Relaxed structures: Cr(110) on CaWO4(112) (scheelite structure)

The metal film is strained to fit the substrate, and the learned potential PET-MAD placed it. DFT then relaxed the substrate's upper half and the film's two nearest planes, with the rest of the film rigid.

The substrate's slab alone (12 Ca, 48 O and 12 W atoms), relaxed in r2SCAN+rVV10:
72
Lattice="-7.3773 6.7313 0 -7.3773 -6.7313 0 0 0 27.3376" pbc="T T F"
O -9.117 -0.855 5.5
O -1.74 -0.855 5.5
O -8.802 -4.587 6.403
O -8.802 2.145 6.403
O -7.004 -2.366 6.609
O -7.004 4.365 6.609
O -5.85 -4.973 6.784
O -5.85 1.758 6.784
W -7.329 -4.004 7.193
W -9.269 -0.667 7.193
W -1.892 -0.667 7.193
W -7.329 2.727 7.193
Ca -13.045 -0.562 7.32
Ca -5.668 -0.562 7.32
Ca -10.98 2.586 7.294
Ca -3.603 2.586 7.294
O -10.798 0.295 7.413
O -3.421 0.295 7.413
O -9.688 -2.28 7.883
O -9.688 4.451 7.883
O -7.765 0.026 7.971
O -0.388 0.026 7.971
O -5.164 -2.688 8.538
O -5.164 4.043 8.538
O -7.637 -4.003 8.974
O -7.637 2.728 8.974
O -12.547 0.037 9.501
O -5.17 0.037 9.501
O -10.751 2.286 9.597
O -3.374 2.286 9.597
O -9.601 -0.321 10.017
O -2.223 -0.321 10.017
Ca -7.377 -6.064 10.288
Ca -9.222 -2.698 10.288
W -5.533 -2.698 10.288
W -11.066 0.667 10.288
Ca -7.377 0.667 10.288
W -3.689 0.667 10.288
Ca -9.222 4.033 10.288
W -5.533 4.033 10.288
O -6.985 -1.702 10.573
O -6.985 5.03 10.573
O -5.848 -4.313 10.99
O -5.847 2.418 10.99
O -11.428 -2.069 11.074
O -4.051 -2.069 11.074
O -8.962 -4.759 11.601
O -8.962 1.973 11.601
O -11.436 0.657 12.037
O -4.058 0.657 12.037
O -8.831 -2.055 12.603
O -8.831 4.676 12.603
O -14.289 0.252 12.698
O -6.912 0.253 12.698
O -5.797 -2.322 13.176
O -5.797 4.41 13.176
Ca -5.618 -4.614 13.288
Ca -10.929 -1.468 13.256
Ca -3.552 -1.468 13.256
Ca -5.618 2.117 13.288
W -9.269 -4.757 13.383
W -7.329 -1.362 13.386
W -9.269 1.974 13.383
W -7.329 5.369 13.386
O -10.748 2.944 13.791
O -3.37 2.944 13.791
O -9.597 0.337 13.967
O -2.22 0.337 13.967
O -7.797 -4.174 14.174
O -7.797 2.558 14.174
O -7.491 -1.174 15.078
O -7.491 5.558 15.078

The strained film alone (64 Cr atoms), relaxed in r2SCAN+rVV10:
64
Lattice="-7.3773 6.7313 0 -7.3773 -6.7313 0 0 0 27.3376" pbc="T T F"
Cr -6.955 -5.732 17.32
Cr -8.8 -4.049 17.32
Cr -6.033 -3.208 17.32
Cr -10.644 -2.366 17.32
Cr -3.267 -2.366 17.32
Cr -7.877 -1.525 17.32
Cr -12.488 -0.683 17.32
Cr -5.111 -0.683 17.32
Cr -9.722 0.158 17.32
Cr -2.344 0.158 17.32
Cr -6.955 0.999 17.32
Cr -11.566 1.841 17.32
Cr -4.189 1.841 17.32
Cr -8.8 2.682 17.32
Cr -6.033 3.524 17.32
Cr -7.877 5.207 17.32
Cr -7.416 -3.629 19.397
Cr -4.65 -2.787 19.397
Cr -9.261 -1.946 19.397
Cr -6.494 -1.104 19.397
Cr -11.105 -0.263 19.397
Cr -3.728 -0.263 19.397
Cr -8.339 0.579 19.397
Cr -0.961 0.579 19.397
Cr -12.949 1.42 19.397
Cr -5.572 1.42 19.397
Cr -10.183 2.261 19.397
Cr -2.806 2.261 19.397
Cr -7.416 3.103 19.397
Cr -4.65 3.944 19.398
Cr -9.261 4.786 19.397
Cr -6.494 5.627 19.397
Cr -6.955 -5.732 21.479
Cr -8.8 -4.049 21.479
Cr -6.033 -3.208 21.479
Cr -10.644 -2.367 21.479
Cr -3.267 -2.366 21.479
Cr -7.877 -1.525 21.479
Cr -12.488 -0.684 21.479
Cr -5.111 -0.684 21.479
Cr -9.722 0.158 21.479
Cr -2.345 0.158 21.479
Cr -6.955 0.999 21.479
Cr -11.566 1.841 21.479
Cr -4.189 1.841 21.479
Cr -8.8 2.682 21.479
Cr -6.033 3.523 21.479
Cr -7.878 5.206 21.479
Cr -7.416 -3.629 23.561
Cr -4.65 -2.787 23.561
Cr -9.261 -1.946 23.562
Cr -6.494 -1.104 23.562
Cr -11.105 -0.263 23.561
Cr -3.728 -0.263 23.562
Cr -8.339 0.578 23.561
Cr -0.961 0.578 23.562
Cr -12.949 1.42 23.562
Cr -5.572 1.42 23.561
Cr -10.183 2.261 23.562
Cr -2.806 2.261 23.561
Cr -7.416 3.103 23.562
Cr -4.65 3.944 23.562
Cr -9.261 4.786 23.561
Cr -6.494 5.627 23.561
